Relaxed structures from a DFT study of the 90° Shockley partial in AlAs (F-43m)

They can include metastable forms and reference structures, such as a clean host or a free molecule. Learned potentials proposed many of the starting structures, and made any amorphous part.

A clean dipole's atoms and cell (144 Al and 144 As atoms, net moment 1 μB), relaxed in r2SCAN:
288
Lattice="19.6211 -19.7377 -0.022 21.9583 19.7377 0.0114 0 0 8.0323" pbc="T T T"
As 17.122 -13.563 0.029
As 24.033 -13.564 0.02
Al 19.434 -12.74 0.02
Al 26.307 -12.696 0.006
As 12.424 -10.274 0.025
Al 14.76 -9.45 -0.008
As 7.8 -6.938 0.037
Al 10.125 -6.036 0.043
Al 32.082 3.562 0.044
As 32.057 6.071 0.039
Al 34.38 6.968 0.048
As 27.42 9.468 0.008
Al 29.752 10.304 0.033
As 15.837 12.697 0.021
As 22.724 12.756 0.036
Al 18.108 13.571 0.036
Al 25.036 13.575 0.045
As 21.859 -16.863 0.071
Al 17.236 -16.025 0.066
As 10.147 -3.515 0.085
Al 33.102 -3.019 0.078
Al 5.283 -2.865 0.081
As 39.585 -0.404 0.126
As 36.878 2.883 0.091
As 8.984 3.007 0.094
Al 4.517 3.72 0.093
As 17.995 16.028 0.088
As 24.93 16.037 0.081
Al 20.268 16.876 0.089
As 4.939 -0.413 0.219
Al 2.589 0.425 0.151
Al 37.229 0.427 0.162
As 32.71 -0.61 0.351
Al 9.448 0.627 0.514
Al 11.925 0.626 1.546
As 30.288 -0.607 1.651
As 16.458 -0.419 1.81
Al 25.756 0.437 1.839
As 29.727 -10.249 1.94
As 32.033 -7.091 1.929
As 25.167 -6.989 1.94
Al 20.619 -6.159 1.945
Al 27.474 -6.193 1.923
As 13.741 -3.659 1.908
As 20.75 -3.697 1.912
As 27.538 -3.746 1.893
Al 29.852 -3.015 1.855
Al 16.127 -2.867 1.906
Al 23.079 -2.847 1.905
As 23.399 -0.396 1.875
Al 18.812 0.419 1.866
As 19.118 2.869 1.916
As 26.089 2.887 1.916
As 12.326 3.012 1.948
Al 21.445 3.716 1.923
Al 28.479 3.66 1.922
Al 14.627 3.756 1.915
As 14.698 6.194 1.942
As 13.618 -13.578 2.048
As 20.593 -13.567 2.033
Al 15.944 -12.747 2.034
Al 22.889 -12.735 2.024
As 15.925 -10.277 2.003
As 22.853 -10.279 1.985
Al 18.25 -9.455 1.99
Al 11.265 -9.413 2.034
Al 25.147 -9.437 1.972
As 18.294 -6.99 1.953
As 11.287 -6.911 2.042
Al 34.31 -6.249 2.011
Al 6.589 -6.14 2.048
Al 13.645 -6.131 1.96
As 28.541 6.14 1.978
As 7.83 6.249 2.039
As 21.561 6.178 1.958
Al 30.891 6.94 2.038
Al 16.998 7 1.956
Al 23.884 7.007 1.968
Al 10.12 7.064 1.962
As 17.014 9.446 1.988
As 30.909 9.44 2.042
As 23.921 9.472 2.005
Al 12.428 10.226 1.957
Al 19.305 10.291 2
Al 26.246 10.291 2.018
As 19.261 12.749 2.039
Al 21.557 13.579 2.049
As 18.41 -16.852 2.079
Al 20.71 -16.025 2.074
As 34.239 -3.814 2.077
As 6.517 -3.668 2.078
Al 36.461 -2.878 2.082
Al 8.838 -2.782 2.125
Al 40.705 0.432 2.131
As 33.341 2.802 2.079
As 5.647 2.884 2.108
Al 35.668 3.686 2.092
Al 7.879 3.816 2.095
As 26.224 12.762 2.05
As 21.438 16.038 2.091
Al 23.734 16.865 2.096
As 1.473 -0.415 2.155
As 36.113 -0.425 2.186
Al 6.044 0.447 2.24
Al 33.73 0.357 2.303
As 8.399 -0.364 2.493
As 12.978 -0.367 3.595
Al 29.263 0.364 3.717
As 26.874 -0.41 3.831
Al 15.348 0.43 3.804
Al 28.578 -9.465 3.95
As 28.573 -7.037 3.933
Al 30.89 -6.32 3.931
Al 24.06 -6.144 3.945
As 30.877 -3.912 3.88
As 17.271 -3.7 3.918
As 24.181 -3.685 3.915
Al 19.623 -2.868 3.918
Al 26.5 -2.855 3.897
Al 12.585 -2.798 3.913
As 19.931 -0.416 3.878
Al 22.279 0.438 3.887
As 29.66 2.811 3.925
As 15.69 2.872 3.917
As 22.582 2.89 3.928
Al 18.004 3.701 3.927
Al 24.935 3.717 3.929
As 17.122 -13.563 4.046
As 24.033 -13.564 4.036
Al 19.434 -12.74 4.036
Al 26.307 -12.696 4.022
As 12.424 -10.274 4.041
As 19.405 -10.278 4.001
As 26.276 -10.258 3.982
Al 14.76 -9.45 4.008
Al 21.715 -9.448 3.99
As 14.802 -6.975 3.971
As 21.752 -6.987 3.956
Al 17.145 -6.164 3.958
Al 11.238 3.866 3.975
As 18.114 6.159 3.96
As 25.039 6.183 3.972
As 11.261 6.286 3.963
Al 13.577 7.016 3.954
Al 20.42 7.002 3.97
Al 27.383 6.987 3.989
As 13.577 9.444 3.966
As 20.451 9.464 4.005
As 27.42 9.468 4.024
Al 15.873 10.257 3.998
Al 22.76 10.293 4.016
Al 29.752 10.304 4.049
As 15.837 12.697 4.037
As 21.859 -16.863 4.087
Al 17.236 -16.025 4.083
As 7.8 -6.938 4.053
Al 10.125 -6.036 4.059
As 10.147 -3.515 4.101
Al 33.103 -3.02 4.094
Al 5.283 -2.865 4.097
As 39.585 -0.404 4.142
As 36.878 2.883 4.107
As 8.984 3.007 4.111
Al 32.082 3.562 4.06
Al 4.517 3.72 4.109
As 32.057 6.071 4.055
Al 34.38 6.968 4.064
As 22.724 12.756 4.053
Al 18.108 13.571 4.052
Al 25.036 13.575 4.062
As 17.995 16.028 4.104
As 24.93 16.037 4.098
Al 20.268 16.876 4.105
As 4.94 -0.413 4.235
Al 2.589 0.425 4.167
Al 37.229 0.427 4.178
As 32.71 -0.61 4.367
Al 9.448 0.627 4.531
Al 11.924 0.626 5.562
As 30.288 -0.607 5.668
As 16.458 -0.419 5.827
As 32.033 -7.091 5.945
Al 27.474 -6.193 5.939
As 13.741 -3.658 5.924
As 20.75 -3.697 5.928
As 27.538 -3.746 5.909
Al 29.852 -3.015 5.871
Al 16.127 -2.867 5.922
Al 23.079 -2.847 5.921
As 23.399 -0.396 5.891
Al 18.812 0.419 5.883
Al 25.756 0.437 5.855
As 19.118 2.869 5.932
As 26.089 2.887 5.932
Al 21.445 3.716 5.939
Al 28.479 3.66 5.939
Al 14.627 3.756 5.931
As 20.593 -13.567 6.049
Al 15.944 -12.747 6.05
Al 22.889 -12.735 6.04
As 15.925 -10.277 6.019
As 22.853 -10.279 6.001
As 29.726 -10.249 5.956
Al 18.25 -9.455 6.006
Al 11.265 -9.413 6.05
Al 25.147 -9.437 5.988
As 18.294 -6.99 5.969
As 25.167 -6.989 5.956
Al 20.619 -6.159 5.961
Al 34.31 -6.249 6.027
Al 13.645 -6.131 5.976
As 12.327 3.012 5.964
As 28.541 6.14 5.994
As 14.698 6.194 5.959
As 21.561 6.178 5.975
Al 16.998 7 5.972
Al 23.884 7.006 5.984
Al 10.12 7.064 5.979
As 17.014 9.447 6.004
As 23.921 9.472 6.021
Al 12.428 10.226 5.973
Al 19.305 10.291 6.016
Al 26.246 10.291 6.035
As 18.41 -16.852 6.095
Al 20.709 -16.025 6.09
As 13.618 -13.578 6.064
As 11.287 -6.911 6.058
Al 6.589 -6.14 6.064
As 34.239 -3.814 6.093
As 6.517 -3.668 6.095
Al 36.461 -2.878 6.098
Al 8.838 -2.782 6.141
Al 40.705 0.432 6.147
As 33.341 2.802 6.096
As 5.647 2.884 6.124
Al 35.668 3.686 6.108
Al 7.879 3.816 6.111
As 7.83 6.249 6.055
Al 30.891 6.94 6.055
As 30.909 9.44 6.058
As 19.261 12.749 6.056
As 26.224 12.762 6.066
Al 21.557 13.579 6.065
As 21.438 16.038 6.107
Al 23.734 16.865 6.112
As 1.473 -0.415 6.171
As 36.113 -0.425 6.202
Al 6.044 0.447 6.256
Al 33.73 0.357 6.319
As 8.398 -0.364 6.509
As 12.977 -0.367 7.611
Al 29.263 0.364 7.733
As 26.874 -0.41 7.847
Al 15.347 0.43 7.821
As 28.573 -7.037 7.95
Al 30.89 -6.319 7.947
As 30.877 -3.912 7.897
As 17.271 -3.7 7.934
As 24.181 -3.685 7.931
Al 19.623 -2.868 7.934
Al 26.5 -2.855 7.913
Al 12.585 -2.798 7.929
As 19.931 -0.416 7.895
Al 22.279 0.438 7.903
As 29.66 2.811 7.941
As 15.69 2.872 7.933
As 22.582 2.89 7.944
Al 18.004 3.701 7.943
Al 24.935 3.717 7.945
As 19.405 -10.278 8.017
As 26.276 -10.258 7.998
Al 28.578 -9.465 7.966
Al 21.715 -9.448 8.006
As 14.802 -6.975 7.987
As 21.752 -6.987 7.972
Al 17.145 -6.164 7.974
Al 24.06 -6.144 7.962
Al 11.239 3.866 7.991
As 18.114 6.159 7.977
As 25.039 6.183 7.988
As 11.261 6.286 7.979
Al 13.577 7.016 7.97
Al 20.42 7.002 7.986
Al 27.383 6.987 8.005
As 13.577 9.444 7.982
As 20.45 9.464 8.021
Al 15.873 10.257 8.015
Al 22.76 10.293 8.032

A clean dipole's atoms and cell (144 Al and 144 As atoms), relaxed in r2SCAN:
288
Lattice="19.636 -19.7428 0.0515 21.9916 19.7428 0.0769 0 0 8.0323" pbc="T T T"
Al 15.333 -9.47 0.047
Al 22.299 -9.454 0.065
Al 29.182 -9.45 0.095
As 15.373 -6.983 0.063
As 22.337 -6.996 0.077
As 29.179 -7.03 0.095
Al 31.493 -6.271 0.103
Al 17.72 -6.177 0.074
Al 24.649 -6.147 0.083
As 31.482 -3.872 0.099
As 17.839 -3.705 0.092
As 24.763 -3.695 0.09
Al 33.728 -2.972 0.108
Al 13.184 -2.871 0.089
Al 20.201 -2.876 0.09
Al 27.092 -2.865 0.094
As 33.422 -0.575 0.111
As 20.476 -0.419 0.107
As 27.422 -0.424 0.093
Al 29.828 0.319 0.092
Al 16.065 0.426 0.141
Al 22.844 0.43 0.096
As 16.303 2.875 0.088
As 23.173 2.881 0.088
Al 18.621 3.713 0.091
Al 25.543 3.698 0.089
As 18.714 6.165 0.078
As 25.641 6.17 0.085
As 11.851 6.322 0.059
Al 21.028 7.002 0.081
Al 14.173 7.05 0.065
As 14.168 9.469 0.06
As 21.051 9.461 0.074
Al 16.47 10.277 0.066
Al 23.364 10.284 0.077
As 16.432 12.707 0.061
Al 18.707 13.572 0.065
As 13.749 -0.447 0.188
As 9.208 -0.326 1.737
Al 6.696 0.464 1.906
Al 19.337 -19.319 2.03
As 18.998 -16.864 2.037
Al 21.287 -16.03 2.038
As 14.2 -13.599 2.036
Al 16.52 -12.767 2.045
Al 11.837 -9.45 2.03
As 11.86 -6.935 2.024
Al 7.169 -6.157 2.011
As 7.114 -3.668 1.998
Al 9.443 -2.813 1.982
As 2.046 -0.431 1.964
As 6.238 2.89 1.984
As 12.88 3.036 2.038
Al 8.448 3.851 1.979
As 8.416 6.272 2.021
As 21.179 -13.573 2.051
Al 23.47 -12.734 2.057
As 16.506 -10.292 2.053
As 23.443 -10.281 2.073
Al 18.83 -9.47 2.064
Al 25.736 -9.428 2.082
As 32.633 -7.069 2.113
As 18.875 -7.003 2.077
As 25.76 -6.988 2.091
Al 14.218 -6.161 2.08
Al 21.203 -6.169 2.084
Al 28.072 -6.183 2.101
As 28.136 -3.75 2.103
As 34.851 -3.808 2.116
As 14.314 -3.675 2.117
As 21.328 -3.708 2.093
Al 30.448 -2.958 2.107
Al 16.708 -2.878 2.107
Al 23.665 -2.857 2.097
Al 37.079 -2.887 2.119
As 30.823 -0.567 2.102
As 23.96 -0.406 2.097
As 36.8 -0.435 2.114
Al 34.403 0.317 2.115
Al 19.404 0.419 2.141
Al 26.328 0.418 2.098
As 33.961 2.779 2.109
As 19.717 2.866 2.101
As 26.689 2.871 2.097
Al 29.096 3.633 2.1
Al 22.055 3.712 2.099
Al 36.275 3.662 2.112
Al 15.23 3.772 2.079
As 29.144 6.123 2.097
As 15.28 6.203 2.075
As 22.163 6.173 2.09
Al 31.501 6.905 2.103
Al 17.596 7.006 2.083
Al 24.495 6.996 2.092
Al 10.706 7.09 2.064
As 17.605 9.447 2.076
As 31.517 9.417 2.099
As 10.695 9.505 2.059
As 24.527 9.465 2.086
Al 13.018 10.261 2.067
Al 19.904 10.288 2.08
Al 26.855 10.279 2.09
As 19.86 12.741 2.075
As 26.837 12.758 2.083
Al 15.281 13.513 2.069
Al 22.156 13.569 2.078
As 22.047 16.027 2.071
Al 24.336 16.853 2.07
As 17.038 -0.422 2.194
Al 12.951 0.649 2.168
As 5.529 -0.42 3.885
Al 3.168 0.423 3.944
Al 9.569 0.667 3.887
As 22.449 -16.871 4.039
Al 17.814 -16.042 4.048
Al 12.992 -12.806 4.042
As 13 -10.299 4.041
As 8.365 -6.969 4.022
Al 10.688 -6.092 4.029
As 10.703 -3.563 4.01
Al 5.856 -2.883 3.995
As 9.578 3.054 4.013
Al 5.079 3.731 3.99
As 17.707 -13.575 4.055
As 24.625 -13.562 4.062
Al 20.014 -12.75 4.062
Al 26.89 -12.673 4.074
As 19.989 -10.287 4.074
As 26.873 -10.244 4.089
Al 15.335 -9.48 4.063
Al 22.299 -9.453 4.082
Al 29.178 -9.442 4.112
As 15.383 -6.999 4.078
As 22.335 -6.994 4.094
As 29.178 -7.024 4.112
Al 31.493 -6.269 4.12
Al 17.727 -6.187 4.087
Al 24.648 -6.147 4.1
As 31.482 -3.871 4.116
As 17.854 -3.72 4.103
As 24.76 -3.694 4.106
Al 33.728 -2.972 4.123
Al 20.212 -2.883 4.106
Al 27.09 -2.865 4.11
Al 13.117 -2.828 4.103
As 33.421 -0.574 4.123
As 20.528 -0.431 4.122
As 27.414 -0.423 4.109
As 40.244 -0.415 4.123
Al 29.821 0.319 4.109
Al 22.874 0.429 4.112
Al 37.88 0.41 4.125
As 30.256 2.788 4.109
As 16.265 2.883 4.1
As 23.182 2.882 4.106
As 37.5 2.869 4.121
Al 32.692 3.511 4.115
Al 18.604 3.706 4.1
Al 25.547 3.699 4.106
Al 11.867 3.857 4.099
As 32.665 6.041 4.113
As 18.707 6.16 4.093
As 25.642 6.17 4.101
As 11.849 6.273 4.07
Al 14.167 7.033 4.086
Al 21.024 6.999 4.095
Al 27.993 6.965 4.104
As 14.163 9.455 4.075
As 21.05 9.458 4.089
As 28.022 9.451 4.1
Al 16.467 10.27 4.083
Al 23.364 10.283 4.093
Al 30.356 10.27 4.105
As 16.43 12.703 4.078
As 23.329 12.747 4.086
Al 18.705 13.57 4.082
Al 25.641 13.562 4.089
As 18.605 16.021 4.077
As 25.543 16.029 4.078
Al 20.874 16.868 4.078
Al 15.867 0.453 4.175
As 13.346 -0.338 4.324
As 8.817 -0.431 5.871
Al 6.504 0.439 5.936
Al 19.367 -19.32 6.047
Al 11.838 -9.452 6.048
As 11.864 -6.939 6.041
Al 7.15 -6.186 6.028
As 7.072 -3.712 6.014
Al 9.388 -2.86 5.992
As 2.099 -0.417 5.981
As 6.211 2.888 5.994
Al 8.423 3.857 6.026
As 8.405 6.277 6.026
As 19.005 -16.866 6.054
Al 21.295 -16.035 6.055
As 14.199 -13.599 6.051
As 21.183 -13.576 6.068
Al 16.519 -12.767 6.063
Al 23.474 -12.736 6.074
As 16.506 -10.291 6.073
As 23.444 -10.284 6.089
Al 18.829 -9.468 6.083
Al 25.737 -9.431 6.1
As 32.632 -7.071 6.128
As 18.873 -7 6.099
As 25.76 -6.99 6.108
Al 14.22 -6.159 6.078
Al 21.202 -6.169 6.104
Al 28.072 -6.182 6.119
As 28.135 -3.751 6.119
As 34.85 -3.81 6.132
As 14.316 -3.673 6.091
As 21.327 -3.708 6.117
Al 30.448 -2.957 6.123
Al 16.71 -2.891 6.107
Al 23.665 -2.856 6.116
Al 37.077 -2.889 6.135
As 30.823 -0.567 6.115
As 17.04 -0.437 6.119
As 23.961 -0.405 6.126
As 36.79 -0.437 6.129
Al 34.395 0.316 6.132
Al 19.405 0.419 6.109
Al 26.329 0.418 6.121
As 33.96 2.779 6.124
As 19.708 2.866 6.109
As 26.69 2.872 6.115
As 12.962 3.035 6.105
Al 29.097 3.634 6.117
Al 22.049 3.71 6.11
Al 36.273 3.662 6.127
Al 15.254 3.794 6.117
As 29.144 6.124 6.114
As 15.299 6.22 6.097
As 22.158 6.171 6.104
Al 31.502 6.906 6.12
Al 17.606 7.019 6.1
Al 24.491 6.991 6.107
Al 10.703 7.084 6.07
As 31.516 9.418 6.116
As 10.694 9.501 6.067
As 17.612 9.458 6.092
As 24.52 9.458 6.103
Al 13.016 10.258 6.08
Al 19.91 10.295 6.096
Al 26.848 10.267 6.106
As 19.866 12.748 6.091
As 26.821 12.741 6.1
Al 15.28 13.511 6.084
Al 22.162 13.575 6.093
As 22.056 16.034 6.087
Al 24.347 16.861 6.085
Al 12.444 0.684 6.496
Al 10.113 0.699 7.612
As 8.373 -6.96 8.038
Al 10.698 -6.074 8.04
As 10.729 -3.532 8.013
Al 5.855 -2.895 8.022
As 5.532 -0.43 7.99
Al 3.169 0.423 8.01
As 9.551 3.047 8.004
Al 5.085 3.73 8.01
Al 11.801 3.921 8.034
As 22.453 -16.87 8.066
Al 17.813 -16.043 8.061
As 17.707 -13.578 8.069
As 24.628 -13.563 8.083
Al 12.993 -12.805 8.059
Al 20.014 -12.751 8.075
Al 26.896 -12.68 8.094
As 13.001 -10.299 8.058
As 19.99 -10.289 8.088
As 26.876 -10.25 8.108
As 40.242 -0.414 8.126
Al 37.879 0.41 8.133
As 30.259 2.788 8.126
As 37.499 2.869 8.135
Al 32.694 3.512 8.131
As 32.666 6.041 8.129
Al 27.992 6.966 8.121
As 28.024 9.454 8.116
Al 30.359 10.275 8.123
As 23.328 12.747 8.104
Al 25.639 13.56 8.107
As 18.606 16.022 8.092
As 25.54 16.027 8.098
Al 20.875 16.869 8.093

The stacking fault alone (6 Al and 6 As atoms), relaxed in r2SCAN:
12
Lattice="3.4781 0 2.0081 2.3187 19.6997 0 0 0 4.0161" pbc="T T T"
Al 2.318 6.979 2.008
As 2.319 9.439 2.008
Al 4.637 10.258 2.008
As 4.637 12.718 2.008
Al 2.319 16.822 2.008
As 2.319 19.289 2.008
Al 1.159 0.415 4.016
As 1.159 2.882 4.016
Al 3.478 3.701 4.016
As 3.478 6.16 4.016
Al 3.478 13.537 4.016
As 3.478 15.997 4.016

A clean dipole's atoms and cell (144 Al and 144 As atoms), relaxed in r2SCAN:
288
Lattice="19.6493 -19.7279 0.0164 22.0085 19.7279 -0.0281 0 0 8.0323" pbc="T T T"
Al 22.733 -16.023 0.013
As 15.68 -13.554 0.012
As 22.632 -13.561 0.008
Al 18.008 -12.731 0.012
As 10.99 -10.261 0.024
As 17.978 -10.268 0.009
Al 20.302 -9.449 0.007
As 20.341 -6.986 0.007
As 27.228 -7.003 0.004
Al 22.66 -6.16 0.004
Al 29.537 -6.219 0.025
Al 8.611 -6.121 0.019
As 36.275 -3.798 -0.005
As 8.517 -3.666 0.019
As 22.794 -3.695 0.002
As 29.603 -3.75 0.02
Al 3.813 -2.861 0.011
Al 18.213 -2.868 0.002
As 18.585 -0.426 -0.004
Al 1.098 0.418 0.015
Al 7.929 0.403 0.04
As 35.472 2.835 0.012
As 21.198 2.877 -0.003
Al 23.525 3.717 -0.004
Al 37.798 3.712 -0.013
Al 16.688 3.756 0.001
As 30.652 6.121 0.041
As 16.754 6.198 0.009
As 23.636 6.175 0.002
Al 19.049 7.002 0.003
Al 25.965 6.992 0.008
Al 32.989 6.978 0.006
As 12.153 9.419 -0.008
As 19.066 9.454 0.009
As 25.999 9.456 0.003
Al 14.454 10.213 0.031
Al 21.365 10.284 -0.001
Al 28.326 10.284 0.014
As 21.322 12.744 -0.005
As 28.298 12.748 -0.003
Al 16.717 13.481 0
Al 23.629 13.569 -0.009
As 23.509 16.028 -0.022
Al 18.881 16.829 -0.021
As 3.434 -0.415 0.073
Al 30.635 3.639 0.102
As 14.427 12.661 0.077
Al 31.919 -3.021 0.233
Al 13.977 0.614 0.253
As 32.475 -0.611 0.747
Al 11.651 0.605 1.362
As 34.776 -0.617 1.753
As 12.26 -3.573 1.86
As 28.851 -0.473 1.945
Al 24.374 0.43 1.937
As 10.968 2.931 1.922
As 16.976 -16.841 2.014
Al 19.291 -16.013 2.019
As 19.173 -13.556 2.017
As 26.065 -13.526 1.992
Al 14.48 -12.756 2.021
Al 21.486 -12.736 2.015
As 14.476 -10.275 2.015
As 21.451 -10.276 2.012
As 28.336 -10.279 1.999
Al 30.651 -9.528 2.011
Al 9.829 -9.394 2.037
Al 16.814 -9.445 2.018
Al 23.759 -9.449 2.012
As 30.642 -7.092 2.018
As 16.857 -6.976 2.022
As 23.789 -6.991 2.011
As 9.842 -6.902 2.025
Al 19.195 -6.158 2.016
Al 26.098 -6.186 2.008
Al 12.193 -6.056 1.954
As 5.03 -3.668 2.027
As 19.333 -3.695 2.02
As 26.196 -3.722 2.003
Al 35.148 -3.049 2.02
Al 21.672 -2.859 2.006
Al 28.502 -2.934 2.019
Al 14.704 -2.815 1.987
As 22.026 -0.408 1.989
Al 17.548 0.409 2.034
Al 39.318 0.434 1.971
As 4.225 2.87 2
As 17.769 2.87 2.009
As 24.696 2.88 1.994
Al 34.197 3.591 2.023
Al 20.07 3.706 2.01
Al 27.061 3.686 2.005
Al 6.489 3.754 1.964
Al 13.234 3.793 1.972
As 34.148 6.088 2.005
As 13.295 6.229 2.007
As 20.179 6.165 2.012
As 27.142 6.154 2.011
Al 8.713 7.008 1.959
Al 15.602 6.985 2.017
Al 22.486 7.001 2.011
As 15.611 9.43 2.035
As 22.521 9.464 2.01
As 29.515 9.453 2.023
Al 17.906 10.251 2.018
Al 24.838 10.293 2.01
As 17.865 12.706 2.019
As 24.809 12.757 2.003
Al 20.154 13.547 2.004
Al 27.13 13.597 2.007
As 20.034 16.007 1.989
Al 22.322 16.85 1.985
As 21.984 19.305 1.987
Al 32.932 -6.311 2.126
Al 7.357 -2.789 2.061
As 15.274 -0.42 2.065
Al 4.642 0.424 2.056
Al 29.486 6.968 2.053
As 7.022 -0.342 2.18
As 31.765 2.786 2.157
As 32.889 -3.873 2.269
Al 31.08 0.415 2.481
As 11.796 -0.387 3.678
Al 11.203 -2.758 3.93
As 38.112 -0.423 3.92
Al 27.703 0.418 3.901
Al 35.736 0.419 3.889
As 20.442 -16.85 4.025
Al 22.745 -16.023 4.028
As 15.678 -13.563 4.024
As 22.629 -13.567 4.023
Al 18.006 -12.737 4.023
Al 24.929 -12.744 4.016
As 10.992 -10.271 4.037
As 17.98 -10.275 4.022
As 24.884 -10.291 4.017
Al 20.303 -9.454 4.02
Al 27.188 -9.497 4.01
Al 13.317 -9.396 4.016
As 27.185 -7.056 4.017
As 20.344 -6.993 4.019
As 13.338 -6.907 3.995
Al 29.499 -6.342 4.026
Al 22.66 -6.162 4.016
Al 15.699 -6.12 4.028
Al 8.685 -6.003 4.036
As 29.491 -3.921 4.011
As 15.804 -3.654 4.037
As 22.788 -3.702 4.012
As 8.714 -3.488 4.04
Al 3.792 -2.871 4.026
Al 18.187 -2.85 4.025
Al 25.105 -2.878 4.007
As 3.441 -0.419 4.018
As 25.403 -0.421 3.978
Al 1.121 0.424 3.999
Al 14.093 0.391 4.04
Al 20.922 0.423 4.029
As 28.214 2.842 4.035
As 14.325 2.864 3.966
As 21.212 2.877 4.014
As 35.45 2.862 4.011
As 7.563 3.013 3.998
Al 16.622 3.686 4.008
Al 23.539 3.713 4.006
Al 37.794 3.704 3.988
Al 9.865 3.782 3.951
As 16.721 6.146 4.023
As 9.856 6.228 3.961
As 23.65 6.177 4.013
Al 12.154 7.012 4.01
Al 19.023 6.971 4.018
Al 25.978 7.005 4.016
Al 32.991 6.967 4.021
As 19.052 9.429 4.021
As 12.147 9.45 4.019
As 26.023 9.477 4.015
Al 14.462 10.204 4.05
Al 21.353 10.269 4.017
Al 28.353 10.325 4.023
As 21.313 12.73 4.012
As 28.36 12.811 4.01
Al 16.719 13.496 4.035
Al 23.619 13.56 4.008
As 23.495 16.018 3.995
Al 18.877 16.851 3.988
As 36.282 -3.774 4.05
As 18.582 -0.409 4.082
As 30.648 6.114 4.084
As 14.445 12.641 4.094
Al 30.621 3.632 4.153
Al 31.701 -3.046 4.271
Al 8.045 0.613 4.273
As 31.188 -0.625 4.806
Al 10.367 0.602 5.384
As 28.877 -0.619 5.782
As 34.804 -0.481 5.929
Al 39.299 0.423 5.938
As 10.979 2.936 5.938
As 16.956 -16.85 6.026
Al 19.279 -16.024 6.031
As 19.165 -13.564 6.034
As 26.062 -13.525 6.039
Al 14.514 -12.718 6.033
Al 21.48 -12.744 6.032
As 21.443 -10.284 6.031
As 28.337 -10.278 6.02
As 14.492 -10.248 6.02
Al 23.75 -9.46 6.023
Al 30.647 -9.507 6.046
Al 9.83 -9.398 6.044
Al 16.828 -9.437 6.028
As 16.87 -6.975 6.023
As 23.774 -7.004 6.027
As 9.842 -6.906 6.04
Al 19.204 -6.159 6.026
Al 26.083 -6.216 6.027
Al 12.191 -6.057 6.024
As 26.157 -3.763 6.024
As 5.007 -3.699 6.025
As 19.342 -3.701 6.022
As 12.25 -3.57 6.024
Al 28.465 -3.04 6.008
Al 21.679 -2.864 6.023
Al 35.124 -2.946 6.04
Al 7.321 -2.806 6.031
As 22.041 -0.417 6.029
Al 24.357 0.442 6.006
As 4.215 2.876 6.026
As 17.746 2.866 6.021
As 24.681 2.89 6.022
Al 13.267 3.724 5.983
Al 20.06 3.694 6.018
Al 27.032 3.709 6.021
Al 6.489 3.753 6.032
As 13.289 6.177 6.004
As 20.172 6.157 6.025
As 27.133 6.172 6.031
As 34.196 6.165 6.028
Al 8.715 7.003 5.982
Al 15.592 6.968 6.032
Al 22.483 6.991 6.021
As 22.517 9.453 6.023
As 29.51 9.468 6.038
Al 17.906 10.236 6.03
Al 24.834 10.279 6.022
As 17.874 12.687 6.031
As 24.799 12.741 6.014
Al 20.156 13.553 6.018
Al 27.119 13.574 6.012
As 20.035 16.016 5.999
Al 22.324 16.858 6.001
As 22 19.317 5.975
As 30.64 -7.067 6.055
Al 32.941 -6.303 6.113
Al 14.665 -2.792 6.064
As 6.747 -0.408 6.104
Al 4.474 0.414 6.064
Al 17.379 0.418 6.074
Al 34.274 3.701 6.054
Al 29.474 6.99 6.068
As 15.607 9.417 6.055
As 32.907 -3.861 6.2
As 14.994 -0.347 6.187
As 31.943 2.837 6.176
Al 32.592 0.457 6.492
As 10.221 -0.404 7.683
Al 10.838 -2.783 7.938
Al 27.943 0.423 7.918
Al 35.96 0.4 7.89
As 20.432 -16.853 8.042
Al 24.922 -12.702 8.033
As 24.897 -10.251 8.034
Al 27.208 -9.459 8.027
Al 13.326 -9.423 8.034
As 13.368 -6.95 8.01
Al 15.719 -6.145 8.033
As 15.853 -3.689 8.029
Al 25.116 -2.864 8.026
As 25.562 -0.417 7.955
As 38.262 -0.433 7.977
Al 20.902 0.425 8.016
As 7.627 2.878 8.012
As 28.244 2.863 8.007
As 14.404 3.014 8.017
Al 9.883 3.764 7.953
As 9.853 6.208 7.984
Al 12.159 6.979 8.013
